Relaxed crystal structures

HfZrO4 (P-4m2), relaxed in r2SCAN+rVV10:
{"group": "P-4m2", "cell": {"a": 3.581, "c": 5.189}, "sites": [["Hf", "1a", 0, 0, 0], ["Zr", "1c", 0.5, 0.5, 0.5], ["O", "2g", 0, 0.5, 0.1976], ["O", "2g", 0, 0.5, 0.7005]]}

ZrTiO4 (C2/c), relaxed in r2SCAN+rVV10:
{"group": "I2/a", "cell": {"a": 5.035, "b": 10.385, "c": 4.88, "beta": 97.11}, "sites": [["Zr", "4e", 0.25, 0.1193, 0], ["Ti", "4e", 0.25, 0.6524, 0], ["O", "8f", 0.0936, 0.5405, 0.7379], ["O", "8f", 0.9923, 0.7165, 0.2273]]}

HfZrBr8 (C2), relaxed in r2SCAN+rVV10:
{"group": "C2", "cell": {"a": 12.059, "b": 7.822, "c": 8.81, "beta": 133.34}, "sites": [["Hf", "2a", 0, 0, 0], ["Zr", "2b", 0, 0.7519, 0.5], ["Br", "4c", 0.2989, 0.9661, 0.3285], ["Br", "4c", 0.4698, 0.2187, 0.1682], ["Br", "4c", 0.0363, 0.2023, 0.825], ["Br", "4c", 0.7134, 0.454, 0.6763]]}

HfZrBr8 (P2), relaxed in r2SCAN+rVV10:
{"group": "P2", "cell": {"a": 6.663, "b": 7.751, "c": 6.53, "beta": 108.76}, "sites": [["Hf", "1a", 0, 0.164, 0], ["Zr", "1b", 0, 0.841, 0.5], ["Br", "2e", 0.2331, 0.1168, 0.7471], ["Br", "2e", 0.7662, 0.8925, 0.7563], ["Br", "2e", 0.7457, 0.3694, 0.7659], ["Br", "2e", 0.2587, 0.6361, 0.7344]]}

HfZrCl8 (C2), relaxed in r2SCAN+rVV10:
{"group": "C2", "cell": {"a": 11.414, "b": 7.372, "c": 8.321, "beta": 133.45}, "sites": [["Hf", "2a", 0, 0, 0], ["Zr", "2b", 0, 0.7523, 0.5], ["Cl", "4c", 0.298, 0.9687, 0.3253], ["Cl", "4c", 0.4718, 0.2213, 0.1709], ["Cl", "4c", 0.0342, 0.2013, 0.8236], ["Cl", "4c", 0.7129, 0.4533, 0.6777]]}

PbZrO3 (R3m), relaxed in r2SCAN+rVV10:
{"group": "R3m", "cell": {"a": 5.884, "c": 7.293}, "sites": [["Zr", "3a", 0, 0, 0], ["Pb", "3a", 0, 0, 0.4491], ["O", "9b", 0.1756, 0.8244, 0.8688]]}

HfZrCl8 (Cc), relaxed in r2SCAN+rVV10:
{"group": "Cc", "cell": {"a": 7.231, "b": 11.691, "c": 14.421, "beta": 120.55}, "sites": [["Zr", "4a", 0.03, 0.1192, 0.99], ["Hf", "4a", -0.0051, 0.1318, 0.2468], ["Cl", "4a", 0.8348, 0.0144, 0.0774], ["Cl", "4a", 0.8174, 0.0072, 0.326], ["Cl", "4a", 0.3161, -0.0056, 0.0761], ["Cl", "4a", 0.2969, 0.0106, 0.3263], ["Cl", "4a", 0.1471, 0.2473, 0.1541], ["Cl", "4a", 0.6592, 0.2348, 0.9024], ["Cl", "4a", 0.1594, 0.2501, 0.9165], ["Cl", "4a", 0.6772, 0.2417, 0.1711]]}

HfZrCl8 (I-4m2), relaxed in r2SCAN+rVV10:
{"group": "I-4m2", "cell": {"a": 7.83, "c": 7.271}, "sites": [["Hf", "2a", 0, 0, 0], ["Zr", "2c", 0, 0.5, 0.25], ["Cl", "8i", 0, 0.3076, 0.926], ["Cl", "8i", 0, 0.19, 0.3231]]}

HfZrCl8 (C2), relaxed in r2SCAN:
{"group": "C2", "cell": {"a": 11.534, "b": 7.648, "c": 8.367, "beta": 133.77}, "sites": [["Hf", "2a", 0, 0, 0], ["Zr", "2b", 0, 0.7519, 0.5], ["Cl", "4c", 0.2993, 0.9758, 0.3192], ["Cl", "4c", 0.4797, 0.2287, 0.1776], ["Cl", "4c", 0.0264, 0.1931, 0.8156], ["Cl", "4c", 0.713, 0.4449, 0.6862]]}

HfZrCl8 (P2), relaxed in r2SCAN+rVV10:
{"group": "P2", "cell": {"a": 5.969, "b": 7.308, "c": 6.18, "beta": 92.37}, "sites": [["Hf", "1a", 0, 0.166, 0], ["Zr", "1b", 0, 0.8341, 0.5], ["Cl", "2e", 0.2294, 0.1124, 0.6813], ["Cl", "2e", 0.7697, 0.8923, 0.8224], ["Cl", "2e", 0.7475, 0.3684, 0.8381], ["Cl", "2e", 0.257, 0.6328, 0.6622]]}

HfZrCl8 (C2), relaxed in r2SCAN+rVV10:
{"group": "C2", "cell": {"a": 12.226, "b": 7.38, "c": 13.053, "beta": 117.99}, "sites": [["Hf", "4c", 0.1697, 0.018, 0.1269], ["Zr", "4c", 0.5439, 0.7691, 0.3723], ["Cl", "2a", 0, 0.2369, 0], ["Cl", "2a", 0, 0.7906, 0], ["Cl", "2b", 0, 0.4894, 0.5], ["Cl", "2b", 0, 0.04, 0.5], ["Cl", "4c", 0.0425, 0.0088, 0.2498], ["Cl", "4c", 0.2894, 0.761, 0.2477], ["Cl", "4c", 0.2539, 0.0106, 0.0021], ["Cl", "4c", 0.7543, 0.7615, 0.4989], ["Cl", "4c", 0.2873, 0.2506, 0.2467], ["Cl", "4c", 0.5403, 0.003, 0.2515]]}
